Relaxed structures from a DFT study of Ti on Al's site in GaAl7N8 (Cm)

They can include metastable forms and reference structures, such as a clean host or a free molecule. Learned potentials proposed many of the starting structures, and made any amorphous part.

A periodic cell (Al27Ga4N32Ti, atomic moments summing to 0.9 μB), relaxed in r2SCAN:
64
Lattice="-5.0094 -6.2314 -5.3961 5.0094 -6.2314 5.3961 -5.0098 -6.2314 5.3975" pbc="T T T"
Al -5.008 -7.785 -2.699
N -4.38 -9.345 -1.85
Al -2.487 -9.353 -1.809
Al -2.523 -6.258 -1.761
N -4.424 -6.231 -1.795
Al -2.493 -3.107 -1.761
N -6.952 -9.23 -0.085
Ga -0.004 -12.454 -0.002
Ga -5.001 -9.32 -0.021
N -1.924 -9.348 -0.003
Al -0.011 -9.338 -0.002
Al -5.006 -6.226 0.007
N -1.957 -6.246 0.028
Ga -0.008 -6.231 0.004
N -1.898 -3.109 0.028
Al 0.006 -3.111 0.009
Ti -7.401 -10.869 0.92
N -4.451 -10.934 0.926
Al -2.523 -10.902 0.903
N 0.554 -10.857 0.925
N -4.398 -7.755 0.927
Al -2.506 -7.803 0.915
N 0.611 -7.818 0.921
Al -2.5 -4.674 0.91
N 0.608 -4.641 0.923
N 0.613 -1.582 0.921
N -6.912 -14.017 2.704
Al -5.011 -14.014 2.7
N -1.893 -14.007 2.683
Al -4.985 -10.91 2.744
N -1.916 -10.9 2.7
Al -0.011 -10.897 2.707
Al -5.009 -7.79 2.705
N -1.895 -7.81 2.693
Al 0.002 -7.796 2.699
N -1.901 -4.671 2.706
Al 0 -4.673 2.702
N -6.875 -10.928 2.845
Al -2.528 -15.556 3.545
N -4.429 -15.576 3.59
N -4.373 -12.474 3.571
Al -2.481 -12.464 3.599
N -4.411 -9.339 3.606
Al -2.51 -9.347 3.599
N 0.624 -9.347 3.566
Al -2.491 -6.252 3.58
N -4.387 -6.233 3.557
N 0.603 -6.233 3.581
Al 2.501 -6.232 3.585
N -1.854 -6.344 5.339
N -1.899 -12.441 5.401
N -1.954 -9.365 5.397
Ga -0.005 -9.351 5.402
Al 0.026 -6.262 5.38
N 3.037 -6.227 5.387
Al -2.512 -13.977 6.3
Al -2.509 -10.906 6.305
N 0.618 -10.936 6.321
Al -2.506 -7.81 6.297
N 0.624 -7.768 6.325
Al 2.511 -7.782 6.299
N -1.901 -14.028 8.096
N -1.896 -10.912 8.095
Al 0.002 -10.909 8.097

A periodic cell (Al27Ga4N32Ti, charge +1), relaxed in r2SCAN:
64
Lattice="-5.0094 -6.2314 -5.3961 5.0094 -6.2314 5.3961 -5.0098 -6.2314 5.3975" pbc="T T T"
Al -5.015 -7.829 -2.705
N -4.38 -9.354 -1.833
Al -2.486 -9.351 -1.806
N -4.403 -6.273 -1.779
Al -2.474 -6.247 -1.796
Al -2.449 -3.1 -1.791
N -6.967 -9.344 -0.004
Ga -5.013 -9.346 -0.002
N -1.9 -9.345 0.001
Al -5.011 -6.242 0.039
N -1.955 -6.233 0.002
Ga -0.003 -6.225 0.002
N -1.899 -3.114 0.007
Al -7.474 -10.909 0.889
N -4.403 -10.936 0.924
Al -2.519 -10.899 0.874
N 0.625 -10.875 0.875
N -4.394 -7.768 0.927
Al -2.504 -7.793 0.905
N 0.613 -7.819 0.92
Al -2.499 -4.671 0.907
N 0.614 -4.644 0.923
N 0.614 -1.588 0.921
N -6.904 -14.02 2.7
Al -5.005 -14.017 2.698
N -1.897 -14.024 2.7
N -6.93 -10.908 2.703
Al -5.012 -10.908 2.702
N -1.905 -10.899 2.699
Ti 0.037 -10.902 2.699
Al -5.006 -7.788 2.7
N -1.898 -7.793 2.701
Al -0.006 -7.752 2.689
N -1.897 -4.668 2.699
Al 0.001 -4.67 2.701
N -4.416 -15.576 3.586
Al -2.513 -15.583 3.589
N -4.388 -12.461 3.56
Al -2.503 -12.489 3.612
N -4.425 -9.348 3.598
Al -2.53 -9.32 3.606
N 0.639 -9.307 3.577
N -4.381 -6.231 3.552
Al -2.486 -6.225 3.593
N 0.594 -6.224 3.598
Al 2.496 -6.227 3.587
Al -5.011 -15.549 5.37
N -1.901 -12.463 5.401
Al -5.002 -9.353 5.404
N -1.959 -9.346 5.394
Ga -0.017 -9.34 5.433
Ga -5.027 -6.266 5.365
N -1.9 -6.234 5.396
Al 0.007 -6.232 5.396
N 3.051 -6.23 5.394
Al -2.502 -14.02 6.303
Al -2.506 -10.908 6.305
N 0.614 -10.935 6.314
Al -2.502 -7.783 6.303
N 0.615 -7.755 6.318
Al 2.506 -7.793 6.301
N -1.897 -14.012 8.097
N -1.895 -10.909 8.095
Al 0.002 -10.906 8.097

A periodic cell (Al27Ga4N32Ti, charge -1, atomic moments summing to 1.6 μB), relaxed in r2SCAN:
64
Lattice="-5.0094 -6.2314 -5.3961 5.0094 -6.2314 5.3961 -5.0098 -6.2314 5.3975" pbc="T T T"
Al -5.018 -7.829 -2.682
N -4.382 -9.385 -1.847
Al -2.494 -9.349 -1.81
Al -2.523 -6.268 -1.779
N -4.37 -6.444 -1.672
N -6.948 -9.332 -0.014
Ga -5.004 -9.346 -0.01
N -1.914 -9.341 -0.01
Al -5.015 -6.272 0.036
N -1.941 -6.231 0.019
Ga 0 -6.229 0.005
N -1.884 -3.115 0.024
Al 0.013 -3.115 0.013
Al -7.509 -10.908 0.862
N -4.415 -10.934 0.921
Al -2.502 -10.9 0.921
Al -2.506 -7.797 0.91
N 0.605 -7.825 0.922
Al -2.511 -4.67 0.9
N 0.617 -4.643 0.926
N 0.606 -1.58 0.925
N -4.39 -7.789 0.954
N -6.897 -14.025 2.694
Al -5.007 -14.001 2.696
N -1.905 -14.028 2.7
N -6.967 -10.907 2.703
Al -5.025 -10.908 2.705
N -1.985 -10.901 2.7
Ti 0.24 -10.909 2.701
Al -5.006 -7.801 2.707
N -1.903 -7.79 2.703
Al -0.008 -7.754 2.71
N -1.911 -4.669 2.701
Al -0.012 -4.672 2.693
N -4.383 -6.245 3.526
N -4.42 -15.559 3.556
Al -2.523 -15.573 3.589
N -4.4 -12.461 3.571
Al -2.481 -12.447 3.59
Al -2.511 -9.364 3.585
N -4.438 -9.35 3.611
Al 2.527 -9.31 3.622
Al -2.496 -6.235 3.594
N 0.591 -6.195 3.588
Al 2.489 -6.227 3.583
N 0.684 -9.147 3.671
Al -5.018 -15.563 5.351
N -1.913 -12.468 5.412
N -1.973 -9.343 5.403
Ga -0.02 -9.319 5.417
N -1.885 -6.244 5.388
Al 0.015 -6.229 5.391
N 3.036 -6.234 5.384
N -4.344 -17.098 6.079
Al -2.51 -14.026 6.304
Al -2.502 -10.909 6.301
N 0.604 -10.938 6.309
Al -2.51 -7.776 6.304
Al 2.502 -7.788 6.305
N 0.617 -7.734 6.337
N -1.885 -14.004 8.09
N -1.891 -10.909 8.095
Al 0.006 -10.907 8.092
Ga -0.022 -12.468 10.753

A periodic cell (Al27Ga4N32Ti, charge -3, atomic moments summing to 1.3 μB), relaxed in r2SCAN:
64
Lattice="-5.0094 -6.2314 -5.3961 5.0094 -6.2314 5.3961 -5.0098 -6.2314 5.3975" pbc="T T T"
Al -5.042 -7.774 -2.666
N -4.404 -9.361 -1.85
Al -2.51 -9.348 -1.798
N -4.378 -6.329 -1.757
Al -2.521 -6.229 -1.789
Al -2.196 -3.086 -1.8
N -6.913 -12.476 0.028
Ga -0.04 -12.441 0.035
N -6.966 -9.339 0.023
Ga -5.018 -9.332 -0.004
N -1.941 -9.348 0.003
N -1.961 -6.222 0.012
Ga -0.025 -6.242 -0.017
Al -0.023 -9.357 0.09
N -1.791 -3.132 0.052
N 0.661 -10.894 0.83
N -4.432 -10.956 0.869
Al -7.514 -10.91 0.934
Al -2.542 -10.922 0.894
Al -2.522 -7.781 0.91
N 0.62 -7.78 0.895
N -4.395 -7.743 0.898
Al -2.486 -4.658 0.935
N 0.57 -4.697 0.959
N 0.554 -1.537 0.97
Al -5.028 -14.06 2.679
N -1.939 -14.054 2.715
N -6.916 -14.02 2.73
N -2.154 -10.972 2.671
N -6.82 -10.948 2.702
Al -4.913 -10.929 2.688
Al -4.914 -7.761 2.693
Al -0.025 -7.847 2.683
N -1.96 -7.726 2.703
Al -0.025 -4.688 2.724
N -1.907 -4.654 2.75
Ti -0.024 -10.55 2.926
N 1.075 -9.083 3.462
N -4.452 -15.577 3.638
Al -2.554 -15.581 3.631
N -4.414 -12.515 3.555
Al -2.523 -12.49 3.609
Al -2.377 -9.381 3.643
N -4.419 -9.341 3.593
Al 2.476 -6.274 3.591
N -4.385 -6.227 3.607
Al -2.51 -6.21 3.635
N 0.566 -6.239 3.583
Ga -0.147 -9.519 5.225
N -1.931 -12.463 5.419
Al -0.006 -12.37 5.372
Al -4.872 -9.341 5.437
Al -0.006 -6.29 5.385
N 3.009 -6.26 5.391
N -2.277 -9.322 5.541
Al -2.499 -14.015 6.337
Al -2.556 -10.931 6.347
N 0.565 -7.842 6.285
Al 2.471 -7.844 6.287
N 0.663 -10.961 6.439
Al -2.574 -7.747 6.365
N -1.76 -13.949 8.066
N -1.916 -10.924 8.135
Al -0.008 -10.913 8.15

A periodic cell (Al27Ga4N32Ti, charge -2, atomic moments summing to 0.8 μB), relaxed in r2SCAN:
64
Lattice="-5.0094 -6.2314 -5.3961 5.0094 -6.2314 5.3961 -5.0098 -6.2314 5.3975" pbc="T T T"
Al -5.033 -7.791 -2.674
N -4.388 -9.349 -1.833
Al -2.495 -9.341 -1.79
Al -2.503 -6.241 -1.78
Al -2.323 -3.073 -1.813
N -4.365 -6.349 -1.746
N -6.917 -12.466 0.035
Ga -0.033 -12.442 0.039
N -6.967 -9.338 0.023
Ga -5.017 -9.332 0.007
N -1.917 -9.349 0.014
Al 0.001 -9.344 0.018
N -1.949 -6.231 0.022
N -1.846 -3.132 0.024
N 0.62 -10.865 0.847
N -4.427 -10.953 0.889
Al -7.542 -10.902 0.931
Al -2.537 -10.921 0.889
Al -2.511 -7.791 0.921
N 0.605 -7.781 0.882
N -4.391 -7.748 0.919
Al -2.482 -4.67 0.944
N 0.578 -4.67 0.946
N 0.564 -1.554 0.961
Al -5.016 -14.059 2.659
N -6.904 -14.019 2.729
N -1.93 -14.046 2.71
N -6.87 -10.928 2.713
Al -4.969 -10.918 2.687
N -2.081 -10.938 2.671
Al -4.951 -7.767 2.7
N -1.883 -7.794 2.724
Al 0.026 -7.71 2.666
Al -0.008 -4.657 2.721
N -1.886 -4.67 2.751
Ti -0.036 -10.712 2.996
N 0.922 -9.093 3.379
N -4.408 -12.495 3.535
N -4.428 -15.573 3.615
Al -2.532 -15.586 3.623
Al -2.522 -12.483 3.605
N -4.425 -9.346 3.595
N -4.37 -6.252 3.614
Al -2.489 -6.236 3.635
N 0.595 -6.187 3.598
Al 2.499 -6.24 3.599
Al -2.468 -9.385 3.661
Ga -0.137 -9.594 5.247
Ga -5.026 -12.457 5.366
N -1.938 -12.463 5.419
Al -0.003 -12.365 5.393
Al -4.937 -9.336 5.423
Al -0.006 -6.283 5.396
N 3.018 -6.256 5.398
N -2.194 -9.314 5.518
Al -2.505 -14.014 6.327
Al -2.543 -10.917 6.343
N 0.565 -7.853 6.263
Al 2.463 -7.838 6.286
Al -2.557 -7.752 6.36
N 0.688 -10.991 6.476
N -1.805 -13.954 8.079
N -1.897 -10.91 8.132
Al 0.011 -10.924 8.162

A periodic cell (Al27Ga4N32Ti, charge -2, atomic moments summing to 2.1 μB), relaxed in r2SCAN:
64
Lattice="-5.0094 -6.2314 -5.3961 5.0094 -6.2314 5.3961 -5.0098 -6.2314 5.3975" pbc="T T T"
Al -5.027 -7.86 -2.701
N -4.382 -9.398 -1.85
Al -2.496 -9.343 -1.812
Al -2.526 -6.257 -1.782
Al -2.441 -3.075 -1.781
N -4.341 -6.538 -1.701
Ga -0.022 -12.455 0.015
N -6.959 -9.335 -0.007
Ga -5.009 -9.325 -0.015
N -1.92 -9.34 -0.008
Al -0.007 -9.343 0
N -1.929 -6.23 0.016
N -1.863 -3.119 0.025
N 0.644 -10.862 0.799
Al -7.52 -10.906 0.884
N -4.43 -10.939 0.893
Al -2.528 -10.907 0.899
N -4.401 -7.751 0.931
Al -2.521 -7.785 0.9
N 0.606 -7.806 0.905
Al -2.499 -4.672 0.904
N 0.619 -4.645 0.917
N 0.607 -1.59 0.92
N -6.888 -14.028 2.693
Al -5.005 -14.028 2.677
N -1.919 -14.043 2.691
N -6.932 -10.905 2.695
Al -5.001 -10.914 2.687
N -2.055 -10.912 2.667
Al -4.988 -7.779 2.694
N -1.908 -7.781 2.697
Al -0.009 -7.709 2.681
N -1.898 -4.669 2.712
Al -0.008 -4.669 2.687
Ti 0.166 -10.864 2.908
N -4.398 -12.477 3.548
N -4.425 -15.565 3.598
Al -2.529 -15.58 3.596
Al -2.478 -12.45 3.582
Al -2.5 -9.373 3.581
N -4.435 -9.343 3.591
N 0.776 -9.01 3.62
N -4.384 -6.244 3.576
Al -2.499 -6.23 3.603
N 0.592 -6.172 3.583
Al 2.49 -6.234 3.579
Ga -0.027 -9.469 5.296
Ga -5.004 -12.458 5.376
N -1.93 -12.472 5.408
Al -0.003 -12.406 5.364
Al -4.98 -9.346 5.396
N -2.009 -9.33 5.407
Al 0.008 -6.259 5.384
N -1.896 -6.238 5.394
N 3.029 -6.244 5.381
Al -2.505 -14.019 6.306
Al -2.497 -10.906 6.294
Al -2.506 -7.777 6.31
N 0.591 -7.791 6.306
Al 2.474 -7.808 6.291
N 0.651 -10.956 6.412
N -1.854 -13.988 8.078
N -1.892 -10.907 8.098
Al 0.007 -10.91 8.135

A periodic cell (Al27Ga4N32Ti, atomic moments summing to 0.9 μB), relaxed in r2SCAN:
64
Lattice="-5.0094 -6.2314 -5.3961 5.0094 -6.2314 5.3961 -5.0098 -6.2314 5.3975" pbc="T T T"
Al -5.016 -7.824 -2.696
N -4.383 -9.369 -1.844
Al -2.49 -9.352 -1.81
N -4.378 -6.352 -1.75
Al -2.497 -6.263 -1.788
Al -2.469 -3.087 -1.784
N -6.962 -9.339 -0.011
Ga -5.012 -9.347 -0.011
N -1.907 -9.347 -0.006
Al -5.01 -6.257 0.015
N -1.951 -6.233 0.01
Ga -0.004 -6.232 0.002
N -1.901 -3.113 0.014
Al 0.003 -3.119 0.008
N 0.648 -10.894 0.792
Al -7.493 -10.91 0.872
N -4.419 -10.935 0.92
Al -2.518 -10.894 0.903
N -4.395 -7.776 0.931
Al -2.506 -7.797 0.905
N 0.607 -7.83 0.919
Al -2.509 -4.671 0.903
N 0.611 -4.646 0.921
N 0.605 -1.589 0.918
N -6.901 -14.027 2.693
Al -5.008 -14.014 2.699
N -1.904 -14.021 2.7
N -6.958 -10.908 2.703
Al -5.024 -10.908 2.702
N -1.981 -10.885 2.704
Ti 0.096 -10.872 2.712
Al -5.013 -7.791 2.696
N -1.905 -7.789 2.7
Al -0.011 -7.748 2.695
N -1.907 -4.666 2.698
Al -0.007 -4.67 2.695
N -4.386 -6.24 3.535
N -4.42 -15.575 3.573
Al -2.52 -15.574 3.586
N -4.403 -12.463 3.564
Al -2.497 -12.457 3.598
N -4.446 -9.346 3.601
Al -2.54 -9.337 3.594
N 0.648 -9.226 3.625
Al -2.495 -6.229 3.59
N 0.589 -6.21 3.591
Al 2.49 -6.224 3.584
Al -5.012 -15.576 5.368
N -1.907 -12.466 5.4
N -1.972 -9.343 5.397
Ga -0.025 -9.328 5.43
N -1.896 -6.24 5.388
Al 0.007 -6.231 5.392
N 3.038 -6.23 5.388
Al -2.508 -14.021 6.298
Al -2.507 -10.91 6.299
N 0.605 -10.939 6.305
Al -2.511 -7.781 6.301
Al 2.501 -7.787 6.304
N 0.612 -7.745 6.327
N -1.899 -14.008 8.092
N -1.896 -10.91 8.09
Al 0.001 -10.91 8.089
Ga -0.023 -12.485 10.755

A periodic cell (Al55Ga8N64Ti, charge +1), relaxed in r2SCAN:
128
Lattice="-10.0192 -6.2314 0.0014 10.0192 -6.2314 -0.0014 -0.0004 -6.2314 10.7936" pbc="T T T"
N -1.898 -9.347 0.001
N -6.909 -6.237 0.001
N 3.107 -6.231 0.003
Al 5.011 -6.232 -0.001
N -1.904 -3.116 0.003
Al 0.003 -3.122 0
Al -2.515 -10.9 0.876
N 0.631 -10.872 0.882
Al 2.553 -10.909 0.886
Al -7.504 -7.791 0.906
N -4.394 -7.758 0.924
Al -2.505 -7.789 0.904
N 0.615 -7.822 0.924
Al 2.513 -7.782 0.904
N 5.625 -7.755 0.923
Al 7.513 -7.797 0.903
N -4.404 -4.705 0.925
Al -2.505 -4.671 0.906
Al 2.508 -4.677 0.906
N 5.626 -4.706 0.924
N 0.614 -4.641 0.925
N 0.618 -1.59 0.926
N -1.889 -10.9 2.699
Ti 0.046 -10.903 2.701
N 3.088 -10.91 2.701
N -6.904 -7.793 2.701
Al -5.004 -7.79 2.699
N -1.896 -7.793 2.701
Al -0.003 -7.751 2.692
N 3.113 -7.781 2.7
Al 5.015 -7.785 2.698
N 8.124 -7.794 2.7
Al -5.007 -4.676 2.702
N -1.905 -4.67 2.702
Al -0.004 -4.673 2.699
N 3.114 -4.679 2.7
Al 5.01 -4.676 2.701
Al -0.003 -1.601 2.695
Al -2.499 -12.488 3.613
N 0.61 -12.501 3.62
Al 2.541 -12.483 3.604
Al -7.496 -9.355 3.601
Al 7.501 -9.352 3.596
N -4.414 -9.349 3.598
Al -2.525 -9.322 3.607
N 0.641 -9.311 3.582
Al 2.565 -9.331 3.607
N 5.594 -9.348 3.596
N -4.393 -6.231 3.562
Al -2.495 -6.227 3.601
N 0.592 -6.224 3.599
Al 2.497 -6.226 3.595
N 5.639 -6.23 3.559
N 0.627 -3.126 3.563
N -1.898 -12.463 5.4
Al 0 -12.475 5.438
N 3.054 -12.465 5.4
Ga 5.012 -12.464 5.404
N -6.911 -9.349 5.4
Al -5.007 -9.348 5.403
N -1.953 -9.348 5.395
Ga -0.011 -9.34 5.442
N 3.109 -9.347 5.403
Al 5.019 -9.347 5.404
N 8.061 -9.348 5.394
N -1.904 -6.232 5.399
Al 0.002 -6.228 5.399
N 3.054 -6.232 5.393
Ga 5.005 -6.23 5.4
Ga -0.005 -3.122 5.399
Al -2.505 -14.022 6.308
N 0.617 -13.996 6.325
Al 2.512 -14.03 6.307
Al -7.511 -10.903 6.305
N -4.395 -10.873 6.321
Al -2.507 -10.909 6.309
N 0.619 -10.939 6.321
Al 2.517 -10.903 6.309
N 5.624 -10.873 6.322
Al 7.517 -10.909 6.305
N -4.395 -7.823 6.322
Al -2.505 -7.782 6.308
N 0.617 -7.753 6.323
Al 2.514 -7.789 6.306
N 5.624 -7.82 6.32
N 0.614 -4.708 6.321
Al -5.007 -14.022 8.099
N -1.897 -14.017 8.098
Al 0.001 -14.016 8.1
N 3.112 -14.025 8.098
N -6.907 -10.902 8.099
Al -5.007 -10.903 8.1
N -1.896 -10.91 8.097
Al 0.002 -10.908 8.106
N 3.112 -10.902 8.099
Al 5.012 -10.903 8.1
N 8.123 -10.91 8.099
Al -5.008 -7.793 8.1
N -1.896 -7.785 8.098
Al 0.002 -7.79 8.101
N 3.112 -7.795 8.098
Al 0.002 -4.675 8.095
Al -2.491 -15.578 8.987
N 0.594 -15.577 8.987
Al 2.5 -15.579 8.985
Al -7.491 -12.465 8.99
N -4.417 -12.463 8.994
Al -2.514 -12.463 8.989
N 0.628 -12.463 8.959
Al 2.525 -12.463 8.994
N 5.601 -12.464 8.994
Al 7.502 -12.464 8.983
N -4.382 -9.347 8.958
Al -2.487 -9.348 8.993
N 0.593 -9.348 8.996
Al 2.498 -9.348 8.991
N 5.636 -9.347 8.957
N 0.63 -6.232 8.954
N 3.053 -15.575 10.789
Al 0 -15.549 10.766
Al -4.999 -12.465 10.792
N -1.96 -12.463 10.792
Ga -0.006 -12.456 10.789
N 8.066 -12.463 10.791
Ga -5.007 -9.343 10.788
N 3.053 -9.349 10.792
Ga 5.004 -9.345 10.789
Ga -0.012 -6.267 10.764

A periodic cell (Al55Ga8N64Ti, charge -1, atomic moments summing to 1.5 μB), relaxed in r2SCAN:
128
Lattice="-10.0192 -6.2314 0.0014 10.0192 -6.2314 -0.0014 -0.0004 -6.2314 10.7936" pbc="T T T"
Al -5.001 -6.238 0.002
Ga -0.003 -6.231 0.003
N 3.104 -6.234 0.001
Al 5.013 -6.23 0.002
N -1.904 -3.121 0.003
Al 0.006 -3.115 0.004
Ga 5.004 -3.115 0.001
N 0.671 -10.869 0.705
Al -2.492 -10.902 0.922
Al 2.51 -10.91 0.865
Al -7.515 -7.783 0.913
N -4.389 -7.758 0.924
Al -2.498 -7.797 0.909
N 0.608 -7.822 0.925
Al 2.506 -7.791 0.911
N 5.632 -7.754 0.923
Al 7.523 -7.789 0.908
N -4.41 -4.706 0.931
Al -2.514 -4.671 0.911
Al 2.514 -4.677 0.908
N 5.617 -4.705 0.908
N 0.614 -4.641 0.924
N 0.608 -1.593 0.928
Al -4.977 -10.908 2.704
N -1.985 -10.901 2.699
Ti 0.222 -10.904 2.707
N 3.047 -10.91 2.703
Al 4.97 -10.908 2.704
N -6.889 -7.8 2.695
Al -5.002 -7.792 2.703
N -1.908 -7.781 2.702
Al -0.007 -7.752 2.716
N 3.133 -7.773 2.692
Al 5.02 -7.783 2.701
N 8.112 -7.807 2.701
N -1.905 -4.67 2.699
Al -0.004 -4.673 2.701
N 3.13 -4.68 2.696
Al -0.004 -1.601 2.721
Al 2.488 -12.505 3.617
Al -2.47 -12.449 3.591
Al -7.492 -9.354 3.593
Al -2.501 -9.363 3.587
N 5.589 -9.355 3.597
Al 7.496 -9.351 3.591
N -4.42 -9.337 3.607
Al 2.526 -9.309 3.62
N -4.398 -6.224 3.562
Al -2.5 -6.229 3.596
N 0.595 -6.196 3.597
Al 2.499 -6.228 3.588
N 5.636 -6.243 3.57
N 0.632 -3.156 3.561
N 0.643 -12.667 3.716
N 0.686 -9.15 3.671
N -1.91 -12.467 5.413
Al -0.004 -12.496 5.425
N 3.072 -12.465 5.414
Ga 5.01 -12.461 5.404
Ga -10.016 -9.344 5.394
N -6.917 -9.346 5.403
Al -5.008 -9.345 5.398
N -1.967 -9.346 5.406
Ga -0.013 -9.325 5.418
N 3.127 -9.348 5.419
Al 5.019 -9.349 5.405
N 8.059 -9.348 5.392
N -1.906 -6.232 5.397
Al 0.009 -6.231 5.397
N 3.046 -6.234 5.396
Ga 5.004 -6.235 5.392
Al -2.504 -14.017 6.304
Al 2.502 -14.023 6.311
Al -7.516 -10.903 6.305
N -4.403 -10.873 6.323
Al -2.506 -10.909 6.301
N 0.611 -10.941 6.321
Al 2.505 -10.904 6.299
N 5.638 -10.872 6.325
Al 7.528 -10.909 6.307
N -4.394 -7.822 6.324
Al -2.503 -7.788 6.305
Al 2.502 -7.795 6.309
N 5.625 -7.822 6.322
N 0.614 -7.741 6.346
N 0.612 -4.705 6.321
N 0.614 -14.007 6.354
Al -5.006 -14.022 8.099
N -1.903 -14.015 8.101
Al -0.004 -14.019 8.103
N 3.119 -14.021 8.102
Al -10.012 -10.907 8.103
N -6.911 -10.902 8.103
Al -5.011 -10.903 8.1
N -1.897 -10.909 8.099
Al 0.003 -10.907 8.096
N 3.111 -10.902 8.098
Al 5.011 -10.903 8.098
N 8.123 -10.909 8.102
Al -5.005 -7.792 8.099
N -1.901 -7.788 8.101
Al -0.001 -7.786 8.1
N 3.118 -7.798 8.101
N 0.628 -6.246 8.933
Al -2.492 -15.579 8.996
N 0.594 -15.562 8.966
Al 2.493 -15.573 8.99
Al -7.502 -12.469 8.995
N -4.416 -12.462 8.995
Al -2.515 -12.461 8.99
N 0.62 -12.461 8.96
Al 2.518 -12.462 8.995
N 5.599 -12.463 8.992
Al 7.504 -12.464 8.991
N -4.381 -9.349 8.957
Al -2.488 -9.349 8.994
N 0.587 -9.348 8.996
Al 2.494 -9.348 8.991
N 5.631 -9.347 8.956
N -1.91 -15.572 10.788
Al -0.005 -15.571 10.757
N 3.074 -15.564 10.783
Ga 5.012 -15.57 10.792
N -6.894 -12.478 10.788
N -1.962 -12.459 10.792
N 8.053 -12.469 10.784
N 3.047 -9.346 10.79
Ga -0.013 -6.237 10.765

A periodic cell (Al55Ga8N64Ti, atomic moments summing to 0.9 μB), relaxed in r2SCAN:
128
Lattice="-10.0192 -6.2314 0.0014 10.0192 -6.2314 -0.0014 -0.0004 -6.2314 10.7936" pbc="T T T"
N -1.899 -9.345 -0.001
N 3.104 -6.235 0.001
Al 5.011 -6.231 0.001
N 8.057 -6.23 -0.001
N -1.906 -3.118 0.003
Al 0.003 -3.122 0
N 0.659 -10.893 0.806
Al -2.505 -10.894 0.91
Al 2.534 -10.913 0.872
Al -7.511 -7.791 0.907
N -4.39 -7.76 0.924
Al -2.499 -7.794 0.907
N 0.611 -7.829 0.926
Al 2.509 -7.788 0.906
N 5.626 -7.755 0.923
Al 7.517 -7.791 0.907
N -4.408 -4.706 0.928
Al -2.51 -4.671 0.908
Al 2.51 -4.679 0.906
N 5.618 -4.706 0.916
N 0.613 -4.646 0.923
N 0.612 -1.597 0.923
Al -4.995 -10.906 2.704
N -1.958 -10.883 2.709
Ti 0.106 -10.873 2.714
N 3.064 -10.909 2.702
Al 4.99 -10.906 2.702
N -6.896 -7.797 2.695
Al -5.004 -7.789 2.7
N -1.904 -7.781 2.704
N 3.118 -7.778 2.697
Al 5.015 -7.783 2.7
N 8.117 -7.793 2.701
Al -0.007 -7.747 2.703
N -1.907 -4.667 2.701
Al -0.005 -4.672 2.699
N 3.12 -4.68 2.697
Al -0.003 -1.597 2.706
N 0.635 -12.579 3.645
Al -2.486 -12.454 3.602
Al 2.516 -12.497 3.61
Al -7.494 -9.355 3.595
N 5.589 -9.351 3.596
N -4.426 -9.339 3.605
Al -2.528 -9.335 3.601
Al 2.542 -9.319 3.613
Al 7.498 -9.345 3.593
N 0.65 -9.231 3.629
N -4.398 -6.226 3.562
Al -2.499 -6.224 3.6
N 0.592 -6.21 3.599
Al 2.497 -6.225 3.592
N 5.634 -6.236 3.565
N 0.63 -3.14 3.559
N -1.9 -12.463 5.404
Al 0.004 -12.486 5.411
N 3.064 -12.465 5.406
Ga 5.011 -12.461 5.405
N -6.915 -9.348 5.401
Al -5.01 -9.346 5.402
N -1.963 -9.342 5.404
Ga -0.015 -9.333 5.437
N 3.114 -9.347 5.409
Al 5.018 -9.346 5.404
N 8.06 -9.347 5.393
N -1.907 -6.23 5.4
Al 0.003 -6.228 5.399
N 3.049 -6.233 5.395
Ga 5.004 -6.232 5.395
Ga -0.001 -3.117 5.393
Al -2.502 -14.017 6.304
N 0.616 -14 6.334
Al 2.507 -14.027 6.308
Al -7.515 -10.902 6.305
N -4.399 -10.872 6.321
Al -2.505 -10.909 6.304
N 0.615 -10.943 6.317
Al 2.51 -10.904 6.304
N 5.629 -10.87 6.324
Al 7.521 -10.906 6.307
N -4.397 -7.821 6.324
Al -2.507 -7.782 6.309
Al 2.506 -7.791 6.308
N 5.625 -7.82 6.32
N 0.613 -7.746 6.334
N 0.612 -4.705 6.321
Al -5.005 -14.023 8.099
N -1.899 -14.017 8.099
Al 0 -14.021 8.1
N 3.114 -14.024 8.1
N -6.908 -10.904 8.1
Al -5.008 -10.904 8.099
N -1.897 -10.91 8.098
Al 0.002 -10.911 8.098
N 3.111 -10.903 8.098
Al 5.011 -10.903 8.1
N 8.123 -10.91 8.101
Al -5.007 -7.792 8.101
N -1.901 -7.785 8.102
Al -0.002 -7.789 8.101
N 3.115 -7.799 8.098
Al 0.005 -4.678 8.098
N 0.629 -6.242 8.942
Al -2.489 -15.579 8.994
N 0.595 -15.574 8.98
Al 2.497 -15.578 8.986
Al -7.496 -12.469 8.991
N -4.416 -12.463 8.994
Al -2.513 -12.463 8.989
N 0.624 -12.465 8.958
Al 2.521 -12.465 8.994
N 5.599 -12.464 8.994
Al 7.502 -12.462 8.992
N 0.589 -9.351 8.992
Al 2.495 -9.35 8.99
N -4.382 -9.349 8.957
Al -2.488 -9.349 8.993
N 5.635 -9.347 8.957
Al 0.003 -15.578 10.77
N 3.064 -15.572 10.785
Ga 5.012 -15.573 10.789
N -6.899 -12.477 10.789
Al -4.998 -12.47 10.793
N -1.961 -12.462 10.792
Ga -0.005 -12.465 10.791
N 3.049 -9.35 10.789
Ga 5.003 -9.348 10.791
Ga -0.013 -6.254 10.765
